Relaxed structures from a DFT study of interstitial N at the coincidence interface of Al-terminated θ-CuAl2(001) with Ti(0001)

They can include metastable forms and reference structures, such as a clean host or a free molecule. Learned potentials proposed many of the starting structures, and made any amorphous part.

A periodic cell (Al60Cu30NTi60), relaxed in r2SCAN with the first 33 atoms held:
151
Lattice="6.0007 6.0007 0 -12.0015 6.0007 0 -1.7239 -0.3663 21.6312" pbc="T T T"
Cu -4.832 5.656 0.276
Al -7.832 8.625 0.277
Al -4.163 10.399 0.41
Al -1.536 2.36 0.466
Ti 0.922 6.165 18.392
Ti -7.492 8.605 18.368
Ti -3.84 4.972 18.502
Ti -0.301 1.353 18.566
Ti -6.139 2.636 18.611
Ti 3.599 5.186 18.623
Ti -8.747 3.722 18.656
Ti -0.957 4.064 18.813
Ti -9.323 6.45 18.86
Ti -4.796 7.582 18.874
Ti 1.766 3.114 19.14
Ti -6.548 5.341 19.232
Ti -2.065 6.854 19.246
Ti -3.009 1.9 19.301
Ti -5.499 10.45 19.293
Cu -2.578 4.207 20.701
Cu 0.561 7.338 20.675
Cu -8.02 9.751 20.707
Al -4.906 3.702 20.839
Cu -11.01 6.674 20.825
Al 1.985 5.353 20.946
Al -6.831 7.6 20.859
Al -1.377 0.163 21.082
Al -0.518 2.738 21.098
Al -9.131 5.097 21.092
Al -7.426 2.849 21.201
Al -4.099 6.186 21.247
Cu -3.94 8.69 21.194
Al -0.828 5.589 21.53
Cu -3.776 7.765 1.331
Cu -6.827 10.798 1.314
Cu -0.895 4.754 1.405
Cu -9.971 7.744 1.385
Cu 2.131 7.667 1.386
Cu -6.698 4.485 1.486
Al -7.818 6.638 2.375
Al -5.904 8.618 2.461
Al 0.11 2.695 2.641
Al -2.907 3.738 2.604
Al 3.113 3.76 2.601
Al 1.163 5.673 2.646
Al -1.869 6.735 2.591
Al 4.197 6.702 2.624
Al -2.78 9.694 2.623
Al -10.77 5.654 2.663
Al -4.792 5.708 2.729
Al 0.116 8.559 2.706
Cu -6.793 10.651 3.736
Cu -0.864 4.718 3.794
Cu -9.803 7.666 3.757
Cu -3.847 7.748 3.813
Cu 2.182 7.691 3.777
Cu -6.828 4.709 3.851
Al -1.761 2.641 4.936
Al 1.232 3.744 4.935
Al 3.136 5.599 4.921
Al -7.771 8.629 4.925
Al 0.13 0.708 4.952
Al -4.757 3.742 4.998
Al -8.843 5.637 4.99
Al -2.883 5.697 5.012
Al -5.872 6.779 5.021
Al 0.114 6.76 4.995
Al -4.779 9.728 5.001
Al -1.781 8.647 5.062
Cu -3.788 1.67 6.143
Cu -9.813 7.664 6.143
Cu -6.788 4.68 6.248
Cu -0.834 4.702 6.169
Cu -6.806 10.649 6.163
Cu -3.789 7.733 6.272
Al -1.74 0.676 7.194
Al 0.132 2.634 7.204
Al -2.894 3.754 7.305
Al 1.312 5.542 7.25
Al -10.718 5.562 7.33
Al -4.776 5.735 7.28
Al -8.784 9.642 7.342
Al -5.808 2.568 7.355
Al -7.73 6.738 7.355
Al -1.813 6.666 7.52
Al -5.808 8.66 7.455
Al -2.742 9.676 7.501
Cu -3.663 1.56 8.523
Cu -9.842 7.555 8.549
Cu -0.757 4.661 8.575
Cu -6.551 4.636 8.727
Cu -6.751 10.717 8.656
Cu -3.747 7.648 8.873
Al -0.373 1.183 9.429
Al 1.195 3.507 9.576
Al 3.131 5.407 9.637
Al -8.656 5.667 9.722
Al 0.504 6.453 9.677
Al -1.482 8.477 9.665
Al -4.659 9.944 9.698
Al -2.232 3.196 9.848
Al -4.079 5.321 9.797
Al -6.048 6.952 9.838
Al -7.995 8.747 9.789
Al -4.932 2.962 10.091
Ti -1.826 5.919 10.96
Ti -10.376 7.459 11.351
Ti -6.767 4.504 11.511
Ti -6.635 11.512 11.47
Ti -3.378 1.155 11.56
Ti -3.278 8.295 11.644
Ti 0.63 4.838 11.801
N -1.343 4.25 11.912
Ti -7.847 7.062 11.936
Ti -6.034 8.944 11.872
Ti -0.921 2.285 12.059
Ti -0.108 7.599 12.123
Ti -3.396 3.961 12.156
Ti -9.671 4.875 12.158
Ti -8.747 9.728 12.209
Ti -4.774 6.252 12.412
Ti 3.776 5.739 13.908
Ti -2.205 7.02 13.925
Ti -5.664 3.456 13.999
Ti -1.131 4.547 13.959
Ti -5.732 10.655 14.043
Ti 1.366 3.334 14.096
Ti -6.873 5.85 14.15
Ti -9.485 6.888 14.069
Ti -3.236 2.241 14.162
Ti -4.57 8.208 14.186
Ti -8.355 3.67 14.29
Ti 1.141 6.031 14.284
Ti -0.127 1.239 14.535
Ti -7.285 8.469 14.466
Ti -3.666 4.893 14.792
Ti -0.324 7.576 15.983
Ti -8.757 9.967 16.104
Ti -9.887 5.08 16.261
Ti -1.522 2.77 16.398
Ti -5.137 6.387 16.386
Ti -3.071 0.6 16.477
Ti -6.688 4.192 16.567
Ti 0.67 4.247 16.594
Ti -12.557 5.427 16.642
Ti -7.764 6.641 16.62
Ti -10.261 7.744 16.629
Ti -5.453 9.023 16.644
Ti -4.197 2.997 16.734
Ti -1.76 5.456 16.657
Ti -2.935 7.899 16.69

A periodic cell (Al60Cu30NTi60), relaxed in r2SCAN with the first 33 atoms held:
151
Lattice="6.0007 6.0007 0 -12.0015 6.0007 0 -1.7239 -0.3663 21.6312" pbc="T T T"
Cu -4.832 5.656 0.276
Al -7.832 8.625 0.277
Al -4.163 10.399 0.41
Al -1.536 2.36 0.466
Ti 0.922 6.165 18.392
Ti -7.492 8.605 18.368
Ti -3.84 4.972 18.502
Ti -0.301 1.353 18.566
Ti -6.139 2.636 18.611
Ti 3.599 5.186 18.623
Ti -8.747 3.722 18.656
Ti -0.957 4.064 18.813
Ti -9.323 6.45 18.86
Ti -4.796 7.582 18.874
Ti 1.766 3.114 19.14
Ti -6.548 5.341 19.232
Ti -2.065 6.854 19.246
Ti -3.009 1.9 19.301
Ti -5.499 10.45 19.293
Cu -2.578 4.207 20.701
Cu 0.561 7.338 20.675
Cu -8.02 9.751 20.707
Al -4.906 3.702 20.839
Cu -11.01 6.674 20.825
Al 1.985 5.353 20.946
Al -6.831 7.6 20.859
Al -1.377 0.163 21.082
Al -0.518 2.738 21.098
Al -9.131 5.097 21.092
Al -7.426 2.849 21.201
Al -4.099 6.186 21.247
Cu -3.94 8.69 21.194
Al -0.828 5.589 21.53
Cu -3.813 7.798 1.309
Cu -6.854 10.841 1.306
Cu -0.971 4.81 1.388
Cu 2.068 7.738 1.385
Cu -10.001 7.769 1.389
Cu -6.709 4.509 1.487
Al -7.867 6.668 2.378
Al -5.961 8.67 2.458
Al 0.068 2.755 2.634
Al -2.969 3.787 2.588
Al 3.059 3.813 2.576
Al 1.111 5.725 2.642
Al 4.141 6.75 2.625
Al -1.927 6.787 2.578
Al -2.806 9.727 2.6
Al -10.796 5.685 2.667
Al -4.867 5.767 2.725
Al 0.064 8.594 2.724
Cu -6.856 10.714 3.727
Cu -3.865 1.746 3.791
Cu -6.895 4.765 3.849
Cu -0.924 4.77 3.769
Cu -9.871 7.734 3.765
Cu -3.931 7.818 3.771
Al 1.15 3.821 4.947
Al -2.989 5.742 4.932
Al 3.069 5.659 4.931
Al -7.856 8.713 4.944
Al 0.07 0.781 4.954
Al -1.823 2.711 4.953
Al -4.829 3.798 4.997
Al -8.916 5.72 4.998
Al -5.964 6.835 5.015
Al 0.064 6.831 4.981
Al -1.859 8.721 5.017
Al -4.841 9.82 4.978
Cu -0.929 4.8 6.141
Cu -3.85 1.732 6.183
Cu -6.872 4.744 6.245
Cu -9.909 7.756 6.16
Cu -3.917 7.809 6.194
Cu -6.864 10.728 6.159
Al -1.762 0.767 7.18
Al -1.867 6.885 7.209
Al 0.047 2.804 7.278
Al 3.133 3.73 7.34
Al -2.988 3.857 7.297
Al 1.227 5.631 7.269
Al -5.822 2.684 7.369
Al -10.851 5.724 7.399
Al -4.889 5.795 7.363
Al -7.845 6.808 7.354
Al -5.931 8.726 7.414
Al -2.866 9.792 7.48
Cu -0.978 5.003 8.539
Cu -3.595 1.641 8.591
Cu -9.992 7.784 8.598
Cu -6.778 4.639 8.709
Cu -3.864 7.808 8.678
Cu -6.873 10.764 8.662
Al -0.409 1.185 9.487
Al -1.42 8.166 9.562
Al -3.395 5.644 9.67
Al -8.847 5.733 9.665
Al -7.877 8.61 9.736
Al -4.752 9.931 9.684
Al -2.133 3.282 9.829
Al 0.71 3.688 9.81
Al 3.048 5.234 9.759
Al 0.67 6.446 9.795
Al -5.911 6.739 9.837
Al -4.928 3.276 9.962
Ti -10.286 7.594 11.315
Ti -1.368 5.555 11.381
Ti -3.192 1.347 11.46
Ti -7.034 4.267 11.491
Ti -3.206 8.086 11.511
Ti -6.598 11.524 11.538
N 3.391 5.399 11.729
Ti -7.805 6.859 11.87
Ti -5.894 8.778 11.87
Ti 1.357 4.999 12.018
Ti -0.749 2.596 12.087
Ti -3.433 3.979 12.121
Ti -9.782 4.798 12.138
Ti 0.009 7.668 12.11
Ti -4.83 6.094 12.365
Ti -8.465 9.426 12.367
Ti 3.686 5.688 13.821
Ti -2.079 6.997 13.917
Ti -5.608 3.444 14.049
Ti -1.004 4.525 14.023
Ti -9.489 6.862 14.005
Ti -3.143 2.273 14.146
Ti 1.412 3.336 14.14
Ti -5.779 10.539 14.063
Ti -8.338 3.623 14.202
Ti -6.871 5.769 14.156
Ti -4.498 8.11 14.159
Ti -0.144 1.168 14.456
Ti 1.099 6.133 14.452
Ti -7.192 8.322 14.539
Ti -3.601 4.93 14.723
Ti -0.316 7.579 16.055
Ti -8.676 9.931 16.097
Ti -9.866 5.045 16.197
Ti -1.458 2.757 16.374
Ti -5.13 6.356 16.377
Ti -3.027 0.596 16.485
Ti -6.691 4.174 16.576
Ti 0.733 4.235 16.637
Ti -1.743 5.433 16.645
Ti -7.756 6.594 16.639
Ti -10.247 7.716 16.6
Ti -5.421 9.003 16.648
Ti -4.162 3.009 16.704
Ti -12.52 5.414 16.658
Ti -2.933 7.895 16.691

A periodic cell (Al60Cu30NTi60), relaxed in r2SCAN with the first 33 atoms held:
151
Lattice="6.0007 6.0007 0 -12.0015 6.0007 0 -1.7239 -0.3663 21.6312" pbc="T T T"
Cu -4.832 5.656 0.276
Al -7.832 8.625 0.277
Al -4.163 10.399 0.41
Al -1.536 2.36 0.466
Ti 0.922 6.165 18.392
Ti -7.492 8.605 18.368
Ti -3.84 4.972 18.502
Ti -0.301 1.353 18.566
Ti -6.139 2.636 18.611
Ti 3.599 5.186 18.623
Ti -8.747 3.722 18.656
Ti -0.957 4.064 18.813
Ti -9.323 6.45 18.86
Ti -4.796 7.582 18.874
Ti 1.766 3.114 19.14
Ti -6.548 5.341 19.232
Ti -2.065 6.854 19.246
Ti -3.009 1.9 19.301
Ti -5.499 10.45 19.293
Cu -2.578 4.207 20.701
Cu 0.561 7.338 20.675
Cu -8.02 9.751 20.707
Al -4.906 3.702 20.839
Cu -11.01 6.674 20.825
Al 1.985 5.353 20.946
Al -6.831 7.6 20.859
Al -1.377 0.163 21.082
Al -0.518 2.738 21.098
Al -9.131 5.097 21.092
Al -7.426 2.849 21.201
Al -4.099 6.186 21.247
Cu -3.94 8.69 21.194
Al -0.828 5.589 21.53
Cu -3.809 7.774 1.298
Cu -6.851 10.835 1.317
Cu -0.95 4.782 1.392
Cu 2.087 7.688 1.387
Cu -10.007 7.754 1.388
Cu -6.708 4.491 1.468
Al -7.863 6.654 2.357
Al -5.953 8.655 2.43
Al 0.071 2.734 2.649
Al -2.946 3.739 2.595
Al 3.069 3.796 2.594
Al 1.119 5.686 2.649
Al -1.924 6.75 2.571
Al 4.141 6.728 2.645
Al -2.809 9.696 2.577
Al -10.789 5.658 2.681
Al -4.851 5.716 2.713
Al 0.067 8.562 2.687
Cu -3.938 7.775 3.749
Cu -6.85 10.692 3.749
Cu -6.9 4.736 3.815
Cu -0.926 4.741 3.778
Cu -9.863 7.72 3.758
Cu 2.121 7.712 3.791
Al -2.99 5.699 4.931
Al -1.841 8.639 4.94
Al 0.054 0.778 4.961
Al -1.845 2.676 4.963
Al -4.839 3.765 4.979
Al 1.149 3.801 4.979
Al -8.909 5.715 4.975
Al 3.09 5.654 4.989
Al -5.976 6.813 4.981
Al 0.061 6.769 4.982
Al -7.846 8.7 4.96
Al -4.863 9.767 4.978
Cu -9.892 7.757 6.148
Cu -3.883 1.69 6.17
Cu -6.867 4.718 6.195
Cu -0.95 4.738 6.158
Cu -3.936 7.734 6.17
Cu -6.86 10.713 6.192
Al -2.926 9.766 7.122
Al -1.886 6.792 7.241
Al -5.899 2.66 7.343
Al 0.019 2.692 7.293
Al 3.153 3.748 7.348
Al -3.03 3.764 7.314
Al 1.162 5.585 7.279
Al -10.857 5.735 7.27
Al -4.927 5.752 7.343
Al -7.801 6.83 7.329
Al -1.792 0.738 7.355
Al -5.879 8.763 7.587
Cu -3.796 1.596 8.552
Cu -1.063 4.796 8.578
Cu -9.892 7.786 8.579
Cu -6.982 4.652 8.653
Cu -3.836 7.786 8.665
Cu -6.835 10.79 8.718
Al -3.372 5.501 9.576
Al -1.429 8.079 9.585
Al 2.982 5.381 9.663
Al -3.295 9.973 9.688
Al -2.07 2.853 9.793
Al 0.639 3.485 9.783
Al 0.528 6.31 9.804
Al -5.843 6.811 9.806
Al -5.022 3.243 9.927
Al -11.105 6.11 9.867
Al -8.016 8.878 9.875
Al -8.451 6.332 10.02
Ti -5.634 9.505 10.965
Ti -1.456 5.396 11.435
Ti -3.495 1.305 11.495
Ti -7.032 4.429 11.465
Ti -0.999 -0.03 11.647
Ti -10.179 7.978 11.646
Ti -3.124 8.139 11.627
N -5.115 7.758 11.732
Ti 1.356 4.844 11.945
Ti -3.487 3.796 12.05
Ti -9.704 5.075 12.134
Ti -7.11 7.4 12.107
Ti -0.157 7.563 12.131
Ti -0.916 2.601 12.249
Ti -4.706 5.875 12.246
Ti -8.223 9.752 12.5
Ti -4.763 8.139 13.855
Ti -5.814 10.63 13.949
Ti -5.652 3.392 13.983
Ti -2.188 6.964 13.992
Ti -0.957 4.533 14.07
Ti -6.852 5.737 14.138
Ti 3.819 5.812 14.122
Ti -9.296 6.928 14.098
Ti -3.184 2.23 14.166
Ti 1.546 3.387 14.162
Ti -8.435 3.57 14.19
Ti 1.142 6.09 14.364
Ti 0.051 1.234 14.511
Ti -3.577 4.846 14.681
Ti -7.243 8.385 14.773
Ti -0.313 7.557 16.019
Ti -9.868 5.08 16.153
Ti -8.699 9.964 16.212
Ti -1.46 2.747 16.341
Ti -5.078 6.379 16.313
Ti -6.674 4.152 16.53
Ti -3.049 0.621 16.55
Ti 0.711 4.246 16.633
Ti -10.188 7.727 16.646
Ti -5.37 9.022 16.616
Ti -4.172 3.014 16.694
Ti -12.504 5.42 16.666
Ti -1.755 5.43 16.651
Ti -7.707 6.538 16.709
Ti -2.918 7.895 16.669

A periodic cell (Al60Cu30NTi60), relaxed in r2SCAN with the first 33 atoms held:
151
Lattice="6.0007 6.0007 0 -12.0015 6.0007 0 -1.7239 -0.3663 21.6312" pbc="T T T"
Cu -4.832 5.656 0.276
Al -7.832 8.625 0.277
Al -4.163 10.399 0.41
Al -1.536 2.36 0.466
Ti 0.922 6.165 18.392
Ti -7.492 8.605 18.368
Ti -3.84 4.972 18.502
Ti -0.301 1.353 18.566
Ti -6.139 2.636 18.611
Ti 3.599 5.186 18.623
Ti -8.747 3.722 18.656
Ti -0.957 4.064 18.813
Ti -9.323 6.45 18.86
Ti -4.796 7.582 18.874
Ti 1.766 3.114 19.14
Ti -6.548 5.341 19.232
Ti -2.065 6.854 19.246
Ti -3.009 1.9 19.301
Ti -5.499 10.45 19.293
Cu -2.578 4.207 20.701
Cu 0.561 7.338 20.675
Cu -8.02 9.751 20.707
Al -4.906 3.702 20.839
Cu -11.01 6.674 20.825
Al 1.985 5.353 20.946
Al -6.831 7.6 20.859
Al -1.377 0.163 21.082
Al -0.518 2.738 21.098
Al -9.131 5.097 21.092
Al -7.426 2.849 21.201
Al -4.099 6.186 21.247
Cu -3.94 8.69 21.194
Al -0.828 5.589 21.53
Cu -3.798 7.814 1.306
Cu -6.828 10.856 1.301
Cu -0.925 4.823 1.39
Cu -9.981 7.797 1.392
Cu 2.081 7.77 1.376
Cu -6.692 4.525 1.485
Al -7.843 6.689 2.366
Al -5.935 8.687 2.457
Al 0.088 2.775 2.637
Al -2.93 3.823 2.578
Al 3.092 3.845 2.572
Al 1.152 5.755 2.64
Al -1.899 6.809 2.564
Al 4.165 6.764 2.612
Al -2.785 9.756 2.598
Al -10.761 5.718 2.659
Al -4.832 5.799 2.72
Al 0.089 8.619 2.724
Cu -6.813 10.747 3.715
Cu -3.823 1.783 3.772
Cu -6.861 4.805 3.839
Cu -0.879 4.811 3.771
Cu -9.829 7.773 3.765
Cu -3.888 7.846 3.773
Al 0.12 0.828 4.945
Al -1.771 2.762 4.944
Al 1.199 3.862 4.941
Al 3.119 5.705 4.926
Al -2.942 5.784 4.939
Al -7.802 8.75 4.936
Al -4.784 3.845 4.97
Al -8.867 5.767 5.002
Al -5.91 6.869 5.02
Al 0.113 6.883 4.975
Al -1.813 8.768 5.012
Al -4.787 9.858 4.96
Cu -0.859 4.86 6.145
Cu -6.803 10.775 6.129
Cu -3.791 1.793 6.152
Cu -6.818 4.794 6.234
Cu -9.849 7.81 6.163
Cu -3.859 7.857 6.199
Al -1.698 0.826 7.151
Al -1.792 6.959 7.207
Al 0.108 2.854 7.284
Al 3.204 3.776 7.339
Al -2.92 3.94 7.272
Al 1.307 5.707 7.256
Al -5.724 2.778 7.366
Al -10.782 5.783 7.392
Al -4.825 5.838 7.377
Al -7.783 6.852 7.366
Al -5.868 8.764 7.405
Al -2.809 9.847 7.479
Cu -3.512 1.782 8.546
Cu -0.892 5.096 8.542
Cu -9.912 7.832 8.603
Cu -6.781 10.815 8.598
Cu -6.714 4.718 8.709
Cu -3.786 7.844 8.674
Al -0.399 1.217 9.492
Al -1.3 8.29 9.54
Al 3.153 5.366 9.642
Al -8.799 5.752 9.666
Al -4.746 9.981 9.689
Al -2.054 3.364 9.815
Al 0.818 3.745 9.779
Al -3.282 5.744 9.769
Al 0.808 6.571 9.761
Al -5.853 6.831 9.845
Al -7.834 8.751 9.777
Al -4.801 3.403 10.016
Ti -1.061 5.519 11.309
Ti -10.226 7.621 11.287
Ti -3.027 1.371 11.408
Ti -3.168 8.156 11.414
Ti -6.98 4.321 11.492
Ti -6.643 11.559 11.562
N -2.962 6.141 11.703
Ti -7.792 6.92 11.88
Ti -5.886 8.851 11.914
Ti -0.634 2.598 12.014
Ti 1.582 5.089 11.953
Ti -9.789 4.865 12.132
Ti 0.17 7.762 12.12
Ti -3.287 4.13 12.218
Ti -8.42 9.513 12.384
Ti -4.873 6.164 12.466
Ti -2.172 6.773 13.634
Ti -5.607 3.467 14.041
Ti -1.033 4.412 14.046
Ti 3.748 5.664 13.983
Ti -9.497 6.885 14.019
Ti -3.152 2.221 14.121
Ti 1.427 3.35 14.101
Ti -8.312 3.535 14.081
Ti -5.756 10.57 14.087
Ti -6.935 5.756 14.183
Ti -4.488 8.126 14.216
Ti 1.078 6.107 14.383
Ti -0.144 1.211 14.455
Ti -7.183 8.333 14.541
Ti -3.637 4.89 14.845
Ti -0.379 7.567 15.968
Ti -8.688 9.906 16.125
Ti -9.822 5.005 16.154
Ti -1.5 2.727 16.414
Ti -5.173 6.354 16.394
Ti 2.94 6.57 16.481
Ti -6.718 4.158 16.573
Ti 0.71 4.226 16.612
Ti -10.262 7.699 16.607
Ti -4.2 2.967 16.72
Ti -12.514 5.414 16.667
Ti -1.741 5.427 16.666
Ti -7.768 6.598 16.651
Ti -2.952 7.878 16.698
Ti -5.417 9.001 16.663

A periodic cell (Al60Cu30NTi60), relaxed in r2SCAN with the first 33 atoms held:
151
Lattice="6.0007 6.0007 0 -12.0015 6.0007 0 -1.7239 -0.3663 21.6312" pbc="T T T"
Cu -4.832 5.656 0.276
Al -7.832 8.625 0.277
Al -4.163 10.399 0.41
Al -1.536 2.36 0.466
Ti 0.922 6.165 18.392
Ti -7.492 8.605 18.368
Ti -3.84 4.972 18.502
Ti -0.301 1.353 18.566
Ti -6.139 2.636 18.611
Ti 3.599 5.186 18.623
Ti -8.747 3.722 18.656
Ti -0.957 4.064 18.813
Ti -9.323 6.45 18.86
Ti -4.796 7.582 18.874
Ti 1.766 3.114 19.14
Ti -6.548 5.341 19.232
Ti -2.065 6.854 19.246
Ti -3.009 1.9 19.301
Ti -5.499 10.45 19.293
Cu -2.578 4.207 20.701
Cu 0.561 7.338 20.675
Cu -8.02 9.751 20.707
Al -4.906 3.702 20.839
Cu -11.01 6.674 20.825
Al 1.985 5.353 20.946
Al -6.831 7.6 20.859
Al -1.377 0.163 21.082
Al -0.518 2.738 21.098
Al -9.131 5.097 21.092
Al -7.426 2.849 21.201
Al -4.099 6.186 21.247
Cu -3.94 8.69 21.194
Al -0.828 5.589 21.53
Cu -3.805 7.81 1.302
Cu -6.848 10.851 1.299
Cu -0.951 4.812 1.385
Cu -9.992 7.784 1.396
Cu 2.06 7.766 1.379
Cu -6.708 4.523 1.488
Al -7.861 6.677 2.383
Al -5.955 8.682 2.442
Al 0.068 2.758 2.641
Al -2.96 3.812 2.578
Al 3.06 3.827 2.572
Al 1.123 5.74 2.639
Al -1.921 6.793 2.564
Al 4.139 6.755 2.609
Al -2.803 9.751 2.599
Al -10.791 5.705 2.658
Al -4.869 5.778 2.725
Al 0.064 8.615 2.722
Cu -6.849 10.726 3.711
Cu -3.854 1.773 3.776
Cu -0.91 4.788 3.767
Cu -9.86 7.747 3.776
Cu -3.924 7.833 3.753
Cu -6.891 4.786 3.861
Al 0.078 0.803 4.946
Al -1.808 2.736 4.946
Al -2.984 5.749 4.911
Al 3.071 5.683 4.914
Al -7.845 8.723 4.937
Al -4.839 3.822 5.009
Al 1.159 3.834 4.957
Al -8.895 5.74 5.032
Al -5.967 6.844 5.015
Al 0.074 6.856 4.956
Al -1.846 8.756 4.996
Al -4.824 9.843 4.957
Cu -0.907 4.83 6.15
Cu -6.867 10.748 6.118
Cu -3.846 1.769 6.154
Cu -9.895 7.768 6.176
Cu -3.908 7.821 6.159
Cu -6.875 4.755 6.301
Al -1.813 6.954 7.118
Al -1.761 0.796 7.158
Al 1.249 5.677 7.249
Al 0.048 2.815 7.284
Al 3.131 3.723 7.334
Al -2.97 3.904 7.265
Al -4.905 5.802 7.34
Al -5.942 8.72 7.344
Al -5.79 2.751 7.424
Al -10.864 5.724 7.382
Al -7.851 6.782 7.456
Al -2.863 9.796 7.471
Cu -3.604 1.72 8.544
Cu -0.983 5.112 8.557
Cu -9.996 7.763 8.62
Cu -3.809 7.79 8.596
Cu -6.876 10.769 8.573
Cu -6.806 4.675 8.909
Al -0.434 1.14 9.5
Al -9.068 5.562 9.649
Al -3.497 5.56 9.646
Al -1.426 7.993 9.561
Al 3.061 5.227 9.665
Al -4.969 9.764 9.734
Al -2.096 3.277 9.772
Al 0.708 3.664 9.793
Al 0.781 6.442 9.791
Al -5.881 6.947 9.752
Al -7.925 8.694 9.794
Al -4.962 3.236 10.064
Ti -1.328 5.594 11.254
Ti -10.302 7.528 11.317
Ti -3.492 7.918 11.309
Ti -3.001 1.241 11.398
Ti -6.691 11.445 11.542
N -1.562 7.639 11.624
Ti -7.279 3.759 11.715
Ti -7.878 6.662 11.764
Ti -0.71 2.597 12.037
Ti 1.362 4.991 11.998
Ti -6.105 8.675 11.999
Ti -3.332 3.917 12.136
Ti -9.893 4.669 12.162
Ti -5.029 5.914 12.224
Ti 0.398 7.602 12.252
Ti -8.529 9.45 12.398
Ti -2.001 7.151 13.683
Ti -0.977 4.577 13.952
Ti 3.732 5.67 13.963
Ti -9.52 6.792 14.005
Ti -3.1 2.293 14.113
Ti 1.392 3.282 14.126
Ti -5.62 3.491 14.125
Ti -6.93 5.766 14.108
Ti -4.553 8.031 14.131
Ti -5.813 10.493 14.104
Ti -0.151 1.137 14.428
Ti -8.449 3.67 14.408
Ti 1.186 6.063 14.523
Ti -7.276 8.312 14.575
Ti -3.574 5.037 14.661
Ti -0.335 7.57 16.034
Ti -8.721 9.936 16.131
Ti -1.448 2.762 16.347
Ti -9.932 5.057 16.3
Ti -5.17 6.318 16.401
Ti -3.019 0.628 16.51
Ti -6.697 4.159 16.599
Ti 0.715 4.219 16.636
Ti -1.741 5.422 16.63
Ti -7.785 6.57 16.642
Ti -10.269 7.71 16.602
Ti -5.439 8.969 16.638
Ti -4.159 3.039 16.676
Ti -12.552 5.403 16.673
Ti -2.958 7.852 16.661

A periodic cell (Al60Cu30NTi60), relaxed in r2SCAN with the first 33 atoms held:
151
Lattice="6.0007 6.0007 0 -12.0015 6.0007 0 -1.7239 -0.3663 21.6312" pbc="T T T"
Cu -4.832 5.656 0.276
Al -7.832 8.625 0.277
Al -4.163 10.399 0.41
Al -1.536 2.36 0.466
Ti 0.922 6.165 18.392
Ti -7.492 8.605 18.368
Ti -3.84 4.972 18.502
Ti -0.301 1.353 18.566
Ti -6.139 2.636 18.611
Ti 3.599 5.186 18.623
Ti -8.747 3.722 18.656
Ti -0.957 4.064 18.813
Ti -9.323 6.45 18.86
Ti -4.796 7.582 18.874
Ti 1.766 3.114 19.14
Ti -6.548 5.341 19.232
Ti -2.065 6.854 19.246
Ti -3.009 1.9 19.301
Ti -5.499 10.45 19.293
Cu -2.578 4.207 20.701
Cu 0.561 7.338 20.675
Cu -8.02 9.751 20.707
Al -4.906 3.702 20.839
Cu -11.01 6.674 20.825
Al 1.985 5.353 20.946
Al -6.831 7.6 20.859
Al -1.377 0.163 21.082
Al -0.518 2.738 21.098
Al -9.131 5.097 21.092
Al -7.426 2.849 21.201
Al -4.099 6.186 21.247
Cu -3.94 8.69 21.194
Al -0.828 5.589 21.53
Cu -3.811 7.808 1.307
Cu -6.848 10.853 1.302
Cu -0.966 4.822 1.386
Cu -9.993 7.787 1.393
Cu 2.063 7.759 1.38
Cu -6.708 4.522 1.488
Al -7.866 6.681 2.376
Al -5.958 8.684 2.454
Al 0.071 2.767 2.633
Al -2.966 3.808 2.58
Al 3.062 3.838 2.572
Al 1.117 5.743 2.639
Al -1.92 6.801 2.573
Al 4.141 6.761 2.618
Al -2.804 9.746 2.597
Al -10.788 5.709 2.663
Al -4.867 5.783 2.724
Al 0.062 8.612 2.721
Cu -6.846 10.736 3.718
Cu -3.86 1.768 3.78
Cu -0.915 4.787 3.765
Cu -9.863 7.761 3.772
Cu -3.923 7.836 3.762
Cu -6.896 4.791 3.854
Al -1.818 2.734 4.949
Al 1.157 3.848 4.948
Al 3.084 5.689 4.932
Al -2.986 5.757 4.915
Al -7.839 8.74 4.936
Al 0.075 0.812 4.956
Al -4.833 3.83 4.988
Al -8.911 5.753 5.014
Al -5.961 6.857 5.012
Al 0.065 6.857 4.966
Al -1.855 8.755 5.011
Al -4.829 9.845 4.964
Cu -0.911 4.827 6.138
Cu -6.842 10.763 6.144
Cu -3.859 1.769 6.16
Cu -9.901 7.802 6.169
Cu -3.912 7.832 6.176
Cu -6.871 4.776 6.262
Al -1.774 0.786 7.203
Al -1.855 6.915 7.16
Al 0.025 2.81 7.278
Al 3.172 3.757 7.321
Al -2.984 3.9 7.266
Al 1.238 5.673 7.264
Al -5.84 2.729 7.371
Al -10.837 5.767 7.4
Al -4.892 5.819 7.37
Al -7.84 6.837 7.382
Al -5.917 8.751 7.395
Al -2.861 9.83 7.488
Cu -3.647 1.714 8.545
Cu -0.987 5.052 8.537
Cu -3.847 7.826 8.632
Cu -9.979 7.85 8.608
Cu -6.821 10.783 8.64
Cu -6.796 4.701 8.75
Al -0.364 1.164 9.505
Al 3.028 5.196 9.641
Al -3.335 5.665 9.64
Al -1.455 8.044 9.564
Al -8.933 5.813 9.673
Al -4.739 9.885 9.713
Al -2.131 3.25 9.777
Al 0.647 3.696 9.801
Al 0.716 6.469 9.798
Al -7.853 8.67 9.774
Al -5.862 6.826 9.854
Al -4.964 3.35 9.967
Ti -1.287 5.497 11.346
Ti -3.043 1.193 11.389
Ti -7.266 4.18 11.442
Ti -10.251 7.728 11.355
Ti -3.295 7.93 11.49
Ti -6.663 11.499 11.534
N -5.382 3.838 11.867
Ti -7.795 6.869 11.906
Ti -5.944 8.83 11.921
Ti -0.748 2.514 12.045
Ti 1.398 5.007 11.973
Ti -3.353 3.859 12.117
Ti 0.101 7.688 12.103
Ti -9.888 4.85 12.159
Ti -5.038 5.89 12.378
Ti -8.444 9.546 12.371
Ti -5.626 3.525 13.95
Ti -2.068 6.975 13.874
Ti -0.993 4.498 14.012
Ti 3.768 5.667 13.985
Ti -9.507 6.872 14.036
Ti -3.153 2.203 14.111
Ti 1.426 3.322 14.105
Ti -4.548 8.046 14.135
Ti -5.774 10.527 14.122
Ti -8.413 3.579 14.168
Ti -6.99 5.774 14.241
Ti 1.137 6.087 14.409
Ti -0.119 1.165 14.473
Ti -7.233 8.336 14.552
Ti -3.564 4.898 14.714
Ti -0.3 7.585 16.001
Ti -8.698 9.927 16.127
Ti -9.852 5.043 16.203
Ti -1.474 2.753 16.364
Ti -5.128 6.331 16.367
Ti -3.035 0.597 16.495
Ti -6.708 4.164 16.581
Ti 0.715 4.23 16.621
Ti -1.73 5.436 16.645
Ti -10.255 7.717 16.619
Ti -5.412 8.98 16.643
Ti -4.169 3.007 16.694
Ti -12.515 5.398 16.687
Ti -7.746 6.6 16.682
Ti -2.923 7.881 16.667
